Relaxed structures: amorphous SiO2/HfO2 with an oxide layer of 75% Tc and 25% Ti

Each slab has the added oxide between SiO2 below and HfO2 above. Learned potentials melted, quenched and relaxed it. DFT then relaxed only its middle, for up to 12 steps.

A slab (Hf24O121Si24Tc6Ti2), relaxed in r2SCAN:
177
Lattice="10.5 0 0 0 10.5 0 0 0 32" pbc="T T F"
O 9.397 2.346 5.436
O 8.346 4.826 5.443
O 0.727 4.237 5.47
Si 9.644 3.925 5.838
O 1.41 1.772 5.906
O 10.32 10.194 5.927
O 6.551 6.678 6.05
O 3.377 3.662 6.113
Si 10.37 1.303 6.222
Si 1.814 3.294 6.316
O 2.364 9.515 6.431
Si 7.235 5.285 6.56
O 6.019 4.172 6.705
O 4.699 8.564 6.655
Si 0.819 9.331 6.882
O 4.219 6.012 6.974
Si 5.361 7.169 7.042
Si 4.443 4.417 7.097
O 0.429 7.787 7.21
O 9.6 4.135 7.425
Si 3.451 9.07 7.559
O 9.992 1.498 7.804
O 1.483 3.366 7.914
O 7.773 5.666 8.069
O 2.749 7.837 8.397
O 0.869 9.965 8.382
Si 0.24 4.218 8.543
O 4.112 3.984 8.622
Si 1.226 7.245 8.559
O 5.928 7.349 8.569
O 4.053 10.207 8.562
O 0.948 5.666 8.655
Si 10.428 0.563 9.057
Si 7.152 6.557 9.282
O 9.071 10.398 9.608
O 6.422 0.244 9.81
O 9.923 3.716 9.842
O 8.192 7.578 10.019
O 0.667 7.757 9.97
Si 4.848 10.357 9.974
Si 3.603 4.164 10.132
O 0.8 1.222 10.227
O 2.218 3.393 10.532
O 6.622 5.586 10.47
Si 7.856 0.322 10.583
O 3.383 5.714 10.615
O 4.585 8.988 10.82
O 4.201 1.02 10.9
O 8.239 1.859 11.062
O 4.786 3.598 11.067
Si 9.233 3.173 11.223
Si 1.363 2.262 11.336
Si 0.886 7.826 11.554
Si 8.373 8.086 11.579
O 7.799 9.617 11.701
O 2.026 8.96 11.835
O 8.465 4.399 11.918
Si 7.205 5.413 11.983
O 0.043 2.809 12.11
O 9.908 8.143 12.111
Si 3.633 8.859 12.135
Si 3.053 6.056 12.187
O 1.472 6.451 12.229
Si 3.826 1.144 12.486
O 2.27 1.588 12.482
O 7.623 6.922 12.47
Si 4.807 3.827 12.668
O 3.888 7.362 12.713
O 6.13 4.71 12.981
O 3.504 4.756 13.063
O 3.991 10.135 13.098
O 4.694 2.306 13.251
O 7.306 9.052 14.824
O 3.012 1.136 15.464
O 0.592 10.438 15.538
O 7.221 6.499 15.735
O 5.417 3.816 15.889
O 0.024 6.031 15.963
O 3.373 5.56 16.203
Tc 7.306 8.107 16.202
Tc 1.953 0.28 16.412
O 6.719 0.958 16.416
O 1.239 3.828 17.02
Tc 4.483 4.612 17.021
O 2.681 9.3 16.956
O 8.775 8.376 17.138
O 5.908 8.46 17.246
O 9.007 4.197 17.281
Tc 10.498 4.967 17.259
O 1.495 1.198 17.872
Tc 6.35 1.178 18.041
O 5.436 5.659 18.049
O 3.639 3.498 18.09
O 4.696 0.801 18.305
O 0.615 8.602 18.317
O 6.628 2.807 18.435
O 3.446 7.372 18.589
O 0.089 6.044 18.739
O 7.377 0.081 19.003
Ti 2.151 2.639 18.989
Tc 2.178 8.475 19.03
O 7.485 7.009 19.091
Hf 5.61 7.495 19.115
Hf 9.267 7.751 19.168
O 2.825 9.986 19.475
O 0.918 3.627 19.61
O 5.441 9 20.448
O 2.919 1.96 20.495
O 1.772 7.939 20.649
O 9.058 9.065 20.582
O 2.589 5.372 20.741
O 9.051 1.407 20.91
O 5.613 6.459 20.901
O 9.413 6.64 20.869
O 5.818 1.136 21.012
O 5.694 4.016 21.048
O 9.173 4.184 21.034
Hf 7.668 0.096 21.127
Hf 0.525 5.182 21.095
Hf 4.117 0.01 21.164
Hf 7.421 5.084 21.365
Ti 4.093 5.066 21.632
O 2.171 10.404 21.821
O 0.785 3.632 22.308
Hf 9.309 2.586 22.436
Hf 2.128 2.064 22.47
Hf 5.745 2.539 22.494
Hf 5.675 7.827 22.474
Hf 9.194 7.898 22.479
O 7.373 8.979 22.485
O 3.797 3.599 22.641
O 4.047 8.982 22.592
Hf 1.925 8.535 22.718
O 7.474 3.703 22.797
O 0.532 6.522 22.804
O 4.073 1.153 22.937
O 7.485 1.189 22.944
O 7.467 6.437 22.874
O 0.141 9.129 22.933
O 0.373 1.302 23.048
O 4.135 6.354 22.969
O 2.208 2.342 24.595
O 5.709 2.344 24.596
O 9.203 2.346 24.597
O 2.208 7.594 24.607
O 5.709 7.596 24.608
O 9.201 7.597 24.609
O 2.211 5.069 24.799
O 5.712 5.069 24.8
O 9.211 5.071 24.803
O 2.21 10.315 24.792
O 5.711 10.316 24.795
O 9.209 10.318 24.795
Hf 0.46 0.931 25.078
Hf 3.962 0.93 25.078
Hf 7.459 0.934 25.081
Hf 0.46 6.183 25.092
Hf 3.962 6.182 25.092
Hf 7.46 6.186 25.095
Hf 2.211 3.593 26.181
Hf 5.711 3.593 26.183
Hf 9.21 3.595 26.184
Hf 2.21 8.849 26.187
Hf 5.71 8.848 26.19
Hf 9.209 8.85 26.191
O 0.459 2.3 26.549
O 3.96 2.3 26.55
O 7.458 2.301 26.555
O 0.464 4.741 26.615
O 3.961 4.74 26.614
O 7.462 4.742 26.616
O 0.457 7.554 26.562
O 3.959 7.553 26.564
O 7.457 7.554 26.57
O 0.461 9.996 26.609
O 3.959 9.996 26.61
O 7.46 9.997 26.612

A slab (Hf24O121Si24Tc6Ti2), relaxed in r2SCAN:
177
Lattice="10.5 0 0 0 10.5 0 0 0 32" pbc="T T F"
O 9.19 0.723 5.483
O 6.332 1.3 5.462
O 3.861 0.31 5.626
O 1.359 10.039 5.709
O 3.289 8.157 5.889
O 3.444 5.372 6.042
Si 7.74 1.018 6.237
Si 4.929 1.329 6.316
Si 2.856 9.693 6.271
Si 10.483 0.13 6.354
O 4.402 2.863 6.396
Si 3.821 6.833 6.668
O 5.456 6.79 6.685
O 1.947 3.514 7.041
Si 3.469 4.04 6.991
O 7.414 4.981 6.955
O 7.447 10.14 7.018
O 8.003 7.577 7.051
O 0.426 1.409 7.224
O 7.867 2.301 7.223
O 9.841 3.925 7.189
O 9.927 9.384 7.227
Si 6.879 6.454 7.38
Si 0.567 2.962 7.615
Si 8.284 3.799 7.651
Si 8.409 9.022 7.656
O 5.157 0.792 7.849
O 3.045 9.826 7.902
O 3.082 6.84 8.146
O 3.98 4.497 8.496
O 5.314 8.679 8.67
Si 4.472 10.071 8.675
O 6.716 6.516 8.999
O 0.556 2.949 9.233
O 8.104 3.951 9.243
O 8.279 9.181 9.248
Si 3.478 5.803 9.355
Si 5.747 7.556 9.777
O 8.82 6.579 10.172
O 4.213 10.419 10.233
O 2.872 2.119 10.26
O 4.529 6.654 10.264
Si 1.249 2.145 10.425
Si 8.355 5.026 10.482
O 2.432 5.358 10.494
Si 8.295 8.099 10.486
O 0.719 0.613 10.697
O 6.717 8.082 10.965
Si 3.681 1.083 11.231
O 9.566 4.487 11.394
O 7.01 4.991 11.388
O 0.781 7.037 11.39
O 9.207 8.682 11.672
O 0.919 2.801 11.855
Si 2.016 6.114 11.9
O 4.979 1.715 11.98
Si 1.041 0.224 12.268
O 2.62 0.692 12.417
Si 0.027 8.034 12.395
Si 0.119 4.027 12.502
O 1.123 9.177 12.633
O 3.113 6.936 12.71
O 4.609 9.058 12.721
O 1.292 5.054 12.902
Si 6.689 5.151 12.976
O 10.314 0.734 13.22
O 5.273 5.884 13.21
O 7.616 1.01 13.273
Ti 6.062 1.894 13.392
O 6.479 3.607 13.545
O 7.867 5.952 13.709
Tc 4.695 7.663 13.654
O 9.813 3.574 13.819
O 10.036 7.375 13.772
Si 8.958 0.474 14.075
O 6.366 7.933 14.276
Ti 8.36 7.591 14.522
O 8.656 9.499 14.602
O 5.022 1.261 14.928
O 3.855 7.895 15.095
O 2.432 0.188 15.164
O 9.134 1.537 15.343
Si 9.373 3.132 15.28
O 8.152 4.01 15.907
Tc 3.578 1.093 15.959
O 2.962 2.637 16.187
O 8.674 7.002 16.213
O 0.01 3.678 16.376
O 6.923 0.549 16.842
Hf 9.097 5.285 17.059
O 3.297 6.208 17.163
O 3.903 0.341 17.529
O 0.564 6.214 17.48
O 6.495 8.408 17.49
O 1.246 1.036 17.872
O 2.068 8.564 17.872
O 8.967 1.944 18.131
Tc 2.061 6.835 18.075
Tc 7.932 0.586 18.165
Hf 0.595 2.852 18.163
O 7.226 5.861 18.154
O 8.942 9.648 18.372
O 2.126 3.902 18.738
Tc 6.536 7.325 18.742
O 9.578 4.41 18.837
Hf 2.323 10.386 19.036
O 5.581 3.758 19.112
O 4.933 7.199 19.316
O 7.013 0.642 19.62
O 2.449 6.652 19.765
O 10.435 7.501 20.134
O 7.545 8.024 20.064
O 2.685 1.388 20.248
O 0.662 10.167 20.246
O 0.343 2.535 20.268
Hf 9.486 9.177 20.363
O 7.528 3.072 20.494
O 3.61 9.354 20.613
Hf 2.425 3.663 20.678
Hf 9.379 3.936 20.794
Tc 5.616 3.999 20.769
O 6.497 5.605 20.842
O 4.279 2.76 21.051
O 4.036 5.144 21.109
O 0.875 4.889 21.283
Hf 3.815 7.484 21.343
O 9.041 0.242 21.63
Hf 3.712 0.761 21.936
Hf 0.538 1.163 21.911
Hf 7.398 1.479 21.863
O 8.947 5.589 21.867
Hf 0.339 6.668 21.878
O 5.713 0.497 22.035
Hf 7.439 6.956 22.006
O 2.101 7.621 22.315
O 5.603 7.822 22.294
O 9.122 8.124 22.298
O 2.018 2.631 22.405
O 9.253 2.665 22.412
O 6.143 3.226 22.393
O 2.007 0.007 22.565
O 0.385 1.551 24.023
O 3.882 1.552 24.025
O 7.384 1.551 24.024
O 0.386 6.802 24.027
O 3.883 6.801 24.028
O 7.381 6.803 24.028
O 0.383 4.073 24.216
O 3.883 4.074 24.221
O 7.384 4.074 24.219
O 0.383 9.323 24.218
O 3.886 9.326 24.217
O 7.382 9.323 24.221
Hf 2.132 2.956 24.509
Hf 5.633 2.956 24.509
Hf 9.133 2.955 24.508
Hf 2.134 8.206 24.511
Hf 5.632 8.204 24.514
Hf 9.133 8.205 24.513
Hf 0.384 0.29 25.605
Hf 3.885 0.29 25.606
Hf 7.384 0.289 25.607
Hf 0.384 5.539 25.606
Hf 3.883 5.54 25.609
Hf 7.383 5.54 25.607
O 2.132 1.579 25.981
O 5.634 1.574 25.976
O 9.133 1.575 25.977
O 2.131 4.388 26.035
O 5.634 4.384 26.038
O 9.134 4.386 26.036
O 2.133 6.83 25.984
O 5.63 6.825 25.984
O 9.133 6.826 25.981
O 2.135 9.64 26.034
O 5.633 9.634 26.043
O 9.134 9.636 26.039

A slab (Hf24O121Si24Tc6Ti2), relaxed in r2SCAN:
177
Lattice="10.5 0 0 0 10.5 0 0 0 31" pbc="T T F"
O 3.067 4.83 5.012
O 5.625 4.54 5.132
O 4.667 7.1 5.08
O 2.52 8.545 5.207
O 5.421 1.825 5.393
O 1.335 2.779 5.422
Si 4.436 5.567 5.526
O 0.04 7.7 5.542
O 4.965 9.688 5.525
O 0.708 10.421 5.464
O 9.241 5.176 5.652
Si 4.02 8.399 5.816
O 3.071 0.876 5.913
O 7.597 3.036 5.891
Si 1.106 8.886 5.925
Si 1.522 1.25 6.027
Si 5.995 3.208 5.997
Si 2.011 4.146 6.054
Si 4.64 0.647 6.158
Si 10.241 6.297 6.32
O 1.077 5.396 6.508
Si 8.636 4.002 6.622
O 4.352 5.691 7.147
O 9.753 3.099 7.363
O 2.792 3.655 7.407
O 3.855 8.33 7.446
O 5.402 3.393 7.521
O 1.115 1.322 7.572
O 1.316 8.785 7.551
O 5.012 0.699 7.743
O 9.558 6.74 7.739
O 7.817 4.798 7.778
Si 4.153 4.334 8.006
Si 10.461 2.067 8.381
Si 2.661 8.774 8.468
Si 8.626 5.834 8.708
O 9.553 0.862 9.014
O 3.04 10.187 9.136
Si 4.391 0.579 9.222
O 0.68 2.808 9.62
O 4.093 4.83 9.555
O 7.674 6.726 9.643
O 9.555 4.926 9.666
O 2.294 7.747 9.665
O 3.971 1.999 9.902
O 5.419 10.382 10.271
Si 9.777 0.08 10.428
O 0.347 9.35 10.409
Si 1.173 8.014 10.823
O 8.391 9.88 10.834
Si 4.475 5.128 11.121
O 0.324 6.665 11.085
Si 0.628 2.579 11.22
Si 9.951 5.308 11.186
O 6.045 5.448 11.248
Si 7.316 6.409 11.204
O 10.194 1.262 11.494
Si 3.657 2.281 11.493
O 2.082 2.22 11.782
O 4.2 3.74 11.896
O 0.132 4 11.858
O 8.565 5.679 11.944
O 3.702 6.346 11.886
O 7.044 7.822 11.903
Si 5.187 10.284 11.887
O 1.932 8.28 12.217
O 4.442 8.9 12.184
Si 7.779 9.227 12.168
O 4.366 1.098 12.349
Si 3.407 7.766 12.644
O 6.617 10.242 12.661
O 8.955 9.01 13.256
O 6.859 2.215 14.115
O 3.386 7.741 14.276
O 2.106 3.762 14.438
O 0.958 9.293 14.913
Ti 9.616 9.294 14.902
O 1.262 6.409 15.092
O 5.713 0.047 15.347
O 8.596 0.303 15.396
Tc 6.987 1.143 15.391
O 10.049 4.125 15.371
Tc 1.149 4.636 15.508
Ti 2.088 8.053 15.519
O 3.105 1.357 15.76
O 4.702 5.255 15.834
O 6.516 7.287 15.753
O 9.336 7.935 15.984
Tc 5.931 6.027 16.685
O 3.105 9.244 16.748
O 6.82 2.035 16.844
O 7.234 4.848 17.038
O 1.688 4.397 17.09
Tc 3.177 0.477 17.173
O 1.132 7.535 17.357
Tc 9.994 8.033 17.83
O 9.784 9.694 17.842
O 4.606 0.889 18.013
O 1.832 0.951 18.139
O 5.261 6.579 18.203
O 8.689 6.91 18.254
Tc 7.085 3.463 18.411
O 8.612 2.569 18.484
O 5.384 3.442 18.523
O 10.491 7.843 19.738
O 7.676 10.046 19.7
O 6.207 10.031 19.751
O 7.347 4.771 19.86
O 3.309 7.761 20.036
O 10.449 0.028 20.123
O 6.87 2.155 20.131
O 0.039 2.524 20.096
O 3.333 2.477 20.079
O 3.31 5.273 20.118
O 10.462 5.335 20.155
O 3.336 10.468 20.156
Hf 8.842 1.35 20.306
O 6.862 7.383 20.279
Hf 1.667 1.323 20.434
Hf 4.982 1.274 20.363
Hf 1.673 6.519 20.436
Hf 8.677 6.479 20.365
Hf 4.974 6.631 20.355
Hf 6.914 9.094 21.517
Hf 3.403 3.882 21.587
Hf 10.449 3.902 21.609
Hf 3.35 9.136 21.613
Hf 10.386 9.21 21.616
Hf 6.923 3.769 21.654
O 8.768 7.999 21.727
O 5.132 2.759 21.823
O 8.7 2.753 21.805
O 1.552 7.994 21.822
O 5.077 8.052 21.826
O 1.679 2.777 21.933
O 5.256 5.285 21.915
O 5.177 0.086 22.039
O 8.631 0.066 22.04
O 8.599 5.281 22.049
O 1.635 0.053 22.08
O 1.67 5.314 22.076
O 3.405 4.16 23.72
O 6.905 4.161 23.718
O 10.408 4.162 23.718
O 3.405 9.41 23.718
O 6.907 9.411 23.715
O 10.407 9.412 23.717
O 3.408 1.438 23.912
O 6.907 1.438 23.911
O 10.408 1.439 23.911
O 3.407 6.687 23.915
O 6.908 6.687 23.911
O 10.408 6.688 23.912
Hf 1.657 0.325 24.202
Hf 5.156 0.325 24.201
Hf 8.657 0.325 24.2
Hf 1.656 5.574 24.204
Hf 5.157 5.574 24.203
Hf 8.658 5.574 24.202
Hf 3.407 2.909 25.302
Hf 6.907 2.91 25.302
Hf 10.408 2.91 25.301
Hf 3.408 8.16 25.302
Hf 6.908 8.16 25.299
Hf 10.407 8.161 25.302
O 1.658 1.763 25.726
O 5.157 1.764 25.726
O 8.656 1.763 25.725
O 1.654 4.205 25.678
O 5.157 4.206 25.677
O 8.657 4.203 25.675
O 1.657 7.014 25.727
O 5.159 7.015 25.725
O 8.657 7.013 25.727
O 1.655 9.455 25.675
O 5.158 9.456 25.674
O 8.655 9.454 25.672

A slab (Hf24O121Si24Tc6Ti2), relaxed in r2SCAN:
177
Lattice="10.5 0 0 0 10.5 0 0 0 31" pbc="T T F"
O 4.816 9.271 5.011
O 5.303 1.534 5.137
O 2.946 6.941 5.234
O 7.318 10.379 5.222
O 1.127 8.597 5.325
O 5.71 4.229 5.438
Si 5.718 0.02 5.585
O 1.994 0.681 5.654
O 5.503 6.865 5.719
Si 4.252 7.87 5.727
O 0.053 6.23 5.801
O 7.854 5.862 5.937
Si 1.434 7.113 5.92
O 9.991 10.393 5.928
Si 5.011 2.874 6.019
O 3.381 3.003 5.985
O 0.699 2.908 6.095
Si 8.499 0.38 6.234
O 8.59 2.023 6.212
Si 6.28 5.552 6.225
Si 1.025 9.971 6.153
Si 2.096 2.129 6.41
Si 9.253 5.872 6.769
Si 9.8 2.844 6.942
O 5.594 0.103 7.208
O 3.852 8.416 7.194
O 9.397 4.352 7.308
O 1.685 7.072 7.539
O 5.571 2.79 7.564
O 1.512 9.627 7.684
O 8.112 10.235 7.677
O 6.005 5.307 7.826
O 2.183 1.842 8.015
O 9.069 6.907 8.033
Si 2.499 8.381 8.075
O 10.091 1.973 8.278
Si 6.66 10.375 8.39
Si 5.738 3.947 8.703
Si 0.974 1.853 9.118
O 6.406 8.974 9.17
O 6.453 0.999 9.529
Si 9.419 7.513 9.515
O 2.74 8.114 9.612
O 9.772 9.115 9.588
O 6.992 3.501 9.669
O 4.478 4.144 9.682
O 1.025 3.229 9.974
O 0.962 0.594 10.117
O 0.224 6.847 10.219
O 2.161 5.639 10.419
O 8.06 7.327 10.4
Si 6.74 2.17 10.595
Si 6.815 8.352 10.605
Si 1.825 7.325 10.744
Si 0.175 9.821 10.764
Si 1.721 4.223 10.994
O 5.538 7.572 11.206
Si 4.481 3.862 11.293
O 1.155 8.729 11.434
O 5.472 2.605 11.546
O 7.886 1.651 11.597
O 7.216 9.546 11.631
O 2.969 3.468 11.703
O 2.976 7.176 12.011
O 9.722 10.365 11.96
O 4.881 5.207 12.103
Si 4.528 6.793 12.171
Si 8.175 0.183 12.27
O 0.646 4.464 12.272
O 8.169 6.67 13.641
O 0.359 6.964 13.607
O 4.892 7.27 13.728
Tc 0.707 5.362 13.84
O 7.89 0.235 13.862
O 3.052 1.6 14.207
O 2.228 5.264 14.505
O 2.436 8.319 14.655
O 10.024 4.71 14.925
Tc 4.052 8.238 15.057
Tc 7.615 6.699 15.226
O 4.59 9.838 15.206
O 8.54 2.524 15.438
O 6.56 5.414 15.456
O 6.866 8.191 15.496
Ti 7.822 0.931 15.55
Tc 2.415 1.671 15.745
O 1.169 2.82 15.738
O 1.812 0.117 16.229
O 6.305 1.271 16.51
O 8.973 6.542 16.453
O 4.164 7.481 16.556
Hf 9.352 3.719 16.79
O 8.879 0.138 16.854
O 3.636 2.08 16.951
O 1.137 8.024 17.259
O 10.099 2.273 17.872
O 0.118 4.954 17.89
O 6.494 9.517 17.901
Hf 5.121 1.02 17.989
O 7.853 3.994 18.037
O 6.846 6.834 17.97
Hf 10.236 6.913 18.048
Ti 1.823 9.483 18.006
Si 9.593 0.766 18.16
O 3.678 10.046 18.171
O 0.421 10.42 18.54
Tc 7.054 8.228 18.848
O 8.844 8.363 18.77
O 2.372 4.227 19.313
O 5.133 2.57 19.358
O 8.687 0.757 19.514
O 1.06 6.581 19.64
O 5.269 7.965 19.654
O 2.355 1.199 19.846
O 9.068 5.897 19.767
O 2.094 8.838 19.812
O 5.526 0.179 19.904
Hf 7.621 4.4 19.914
Hf 0.513 4.599 19.921
O 5.714 5.278 19.903
Hf 4.046 4.096 20.181
Hf 3.953 9.418 20.207
O 9.433 3.374 20.493
O 7.343 7.98 20.786
O 7.117 2.834 21.167
Hf 5.596 1.541 21.334
Hf 8.841 1.581 21.281
Hf 5.489 6.735 21.343
Tc 2.057 1.621 21.45
O 1.301 3.159 21.395
Hf 1.72 7.385 21.363
Hf 9.066 7.039 21.466
O 3.799 2.688 21.625
O 3.761 7.982 21.634
O 0.057 8.329 21.695
O 3.656 0.239 21.839
O 0.42 0.738 21.753
O 3.902 5.435 21.762
O 0.322 5.673 21.822
O 7.281 0.414 21.92
O 7.365 5.668 21.868
O 2.055 1.512 23.488
O 5.551 1.509 23.489
O 9.055 1.508 23.494
O 2.057 6.762 23.496
O 5.553 6.759 23.499
O 9.052 6.758 23.498
O 2.05 4.235 23.691
O 5.551 4.234 23.69
O 9.056 4.231 23.689
O 2.051 9.487 23.693
O 5.553 9.481 23.689
O 9.052 9.482 23.685
Hf 0.301 0.098 23.975
Hf 3.804 0.096 23.976
Hf 7.302 0.097 23.975
Hf 0.302 5.347 23.983
Hf 3.801 5.349 23.983
Hf 7.304 5.348 23.981
Hf 2.052 2.759 25.075
Hf 5.551 2.761 25.073
Hf 9.053 2.762 25.076
Hf 2.052 8.012 25.08
Hf 5.553 8.01 25.08
Hf 9.053 8.014 25.078
O 0.31 1.466 25.448
O 3.804 1.466 25.448
O 7.295 1.469 25.445
O 0.3 3.906 25.508
O 3.798 3.906 25.504
O 7.304 3.908 25.501
O 0.309 6.719 25.452
O 3.803 6.716 25.458
O 7.304 6.718 25.454
O 0.298 9.159 25.502
O 3.804 9.156 25.502
O 7.303 9.16 25.502

A slab (Hf24O121Si24Tc6Ti2), relaxed in r2SCAN:
177
Lattice="10.5 0 0 0 10.5 0 0 0 31" pbc="T T F"
O 3.835 1.949 5.05
O 5.42 7.312 5.048
O 4.566 9.791 5.132
O 7.179 9.641 5.21
O 4.214 4.76 5.296
O 2.009 0.063 5.483
O 0.617 8.298 5.54
O 9.753 10.49 5.541
O 2.869 7.014 5.587
Si 5.799 8.831 5.614
Si 3.579 0.453 5.692
O 0.619 5.64 5.676
Si 4.319 6.324 5.792
O 7.817 1.751 5.899
Si 3.627 3.347 5.895
Si 8.202 0.136 6.022
Si 0.658 9.84 6.037
O 2.006 3.444 6.073
Si 1.352 7.005 6.136
O 9.778 3.491 6.183
Si 0.667 4.243 6.506
Si 8.435 2.931 6.883
O 5.976 8.555 7.207
O 3.978 0.544 7.271
O 4.425 3.103 7.291
O 7.401 4.099 7.406
O 4.625 6.351 7.394
O 0.725 9.852 7.646
O 8.092 10.269 7.616
O 1.272 7.04 7.769
Si 4.677 1.736 8.129
O 0.771 4.534 8.104
Si 5.634 7.336 8.22
O 8.822 2.155 8.25
O 6.238 1.427 8.453
Si 7.788 0.97 8.665
O 6.863 6.361 8.67
Si 6.98 4.758 8.867
Si 1.092 5.953 8.955
Si 1.339 9.922 9.09
O 2.501 8.836 9.198
O 1.962 0.877 9.421
O 5.525 4.277 9.396
O 4.808 7.728 9.548
O 4.147 2.089 9.661
O 2.508 6.226 9.787
O 10.418 6.345 10.011
Si 3.247 7.671 9.993
O 8.178 0.243 10.062
O 8.018 4.382 10.059
O 0.176 9.716 10.157
Si 5.058 3.172 10.515
Si 9.245 9.847 10.899
Si 2.218 1.193 10.984
O 6.455 2.514 11.05
O 8.942 8.285 11.205
O 0.864 1.935 11.45
Si 9.993 7.04 11.445
Si 7.579 3.646 11.481
O 3.315 8.233 11.534
O 5.905 9.757 11.571
O 4.197 3.858 11.67
O 3.218 0.506 11.903
O 8.911 2.835 11.985
O 9.493 0.213 12.251
O 0.823 7.497 12.265
Si 10.015 1.73 12.365
O 9.241 5.992 12.422
Tc 4.802 8.856 12.433
O 6.787 4.639 12.464
O 5.532 7.29 12.717
Hf 4.863 5.222 12.984
O 1.664 3.856 13.148
O 3.001 6.082 13.096
Si 1.706 6.917 13.544
O 0.05 1.937 13.915
O 4.54 9.569 13.907
Si 9.383 5.827 14.042
O 0.569 5.901 14.305
Tc 0.592 3.633 14.402
O 9.335 4.191 14.377
O 2.101 8.069 14.598
O 4.806 4.564 14.776
O 8.385 6.626 14.936
O 4.802 7.364 15.643
O 1.421 3.485 15.872
O 8.715 9.134 15.874
Ti 3.14 7.927 16.147
O 8.882 1.367 16.165
Ti 4.737 5.61 16.262
O 2.889 6.194 16.625
O 0.685 10.431 16.841
Tc 9.428 10.412 16.82
Hf 8.151 7.137 16.94
O 6.428 5.746 17.013
O 4.173 9.666 16.988
O 9.014 5.024 17.156
O 6.585 8.665 17.338
O 9.994 7.424 17.382
O 2.674 1.805 17.519
O 6.228 0.849 17.781
O 2.202 8.419 17.768
O 4.4 4.528 17.871
Hf 2.523 3.702 17.974
O 0.934 5.003 18.034
Tc 5.591 9.858 18.145
O 10.15 2.674 18.317
Hf 2.406 10.474 18.254
O 8.85 10.237 18.393
Tc 9.495 4.193 18.618
Hf 1.024 6.991 18.569
Hf 6.175 5.168 18.964
O 7.593 6.795 18.976
O 7.82 3.913 19.171
O 4.17 10.226 19.441
O 2.231 3.221 19.787
O 6.355 9.361 19.784
O 1.276 10.333 19.776
O 5.498 3.152 19.902
O 10.278 7.67 19.985
O 10.075 4.856 20.123
O 5.076 6.144 20.232
O 2.121 6.426 20.297
Hf 8.081 8.089 20.607
O 9.023 9.75 21.158
Hf 3.65 6.343 21.541
Hf 5.158 9.706 21.547
Hf 0.388 9.916 21.515
Tc 5.382 2.899 21.606
Hf 0.149 6.393 21.615
O 3.907 1.736 21.723
Hf 2.19 2.937 21.68
O 8.705 6.61 21.685
O 3.882 8.312 21.738
O 3.914 4.204 21.873
O 6.311 1.376 22.004
O 1.208 1.218 22.145
O 6.468 4.194 22.092
O 6.608 8.445 22.076
O 1.338 4.737 22.202
O 1.087 8.143 22.204
O 5.191 2.939 23.793
O 10.445 2.923 23.795
O 5.194 6.429 23.794
O 10.449 6.426 23.796
O 5.193 9.927 23.786
O 10.442 9.932 23.789
O 2.47 2.933 23.993
O 7.719 2.933 23.988
O 2.472 6.431 23.989
O 7.724 6.427 23.983
O 2.47 9.932 23.981
O 7.716 9.928 23.992
Hf 1.354 1.181 24.275
Hf 6.607 1.181 24.275
Hf 1.357 4.681 24.281
Hf 6.603 4.682 24.278
Hf 1.357 8.182 24.273
Hf 6.606 8.176 24.274
Hf 3.94 2.933 25.379
Hf 9.191 2.928 25.377
Hf 3.942 6.432 25.379
Hf 9.19 6.427 25.376
Hf 3.94 9.931 25.369
Hf 9.193 9.928 25.374
O 5.233 1.183 25.742
O 10.484 1.176 25.749
O 5.234 8.182 25.746
O 10.484 8.183 25.743
O 2.793 1.18 25.8
O 8.044 1.182 25.802
O 2.793 4.684 25.81
O 5.234 4.684 25.753
O 8.042 4.681 25.805
O 10.483 4.677 25.75
O 2.793 8.185 25.8
O 8.044 8.174 25.802
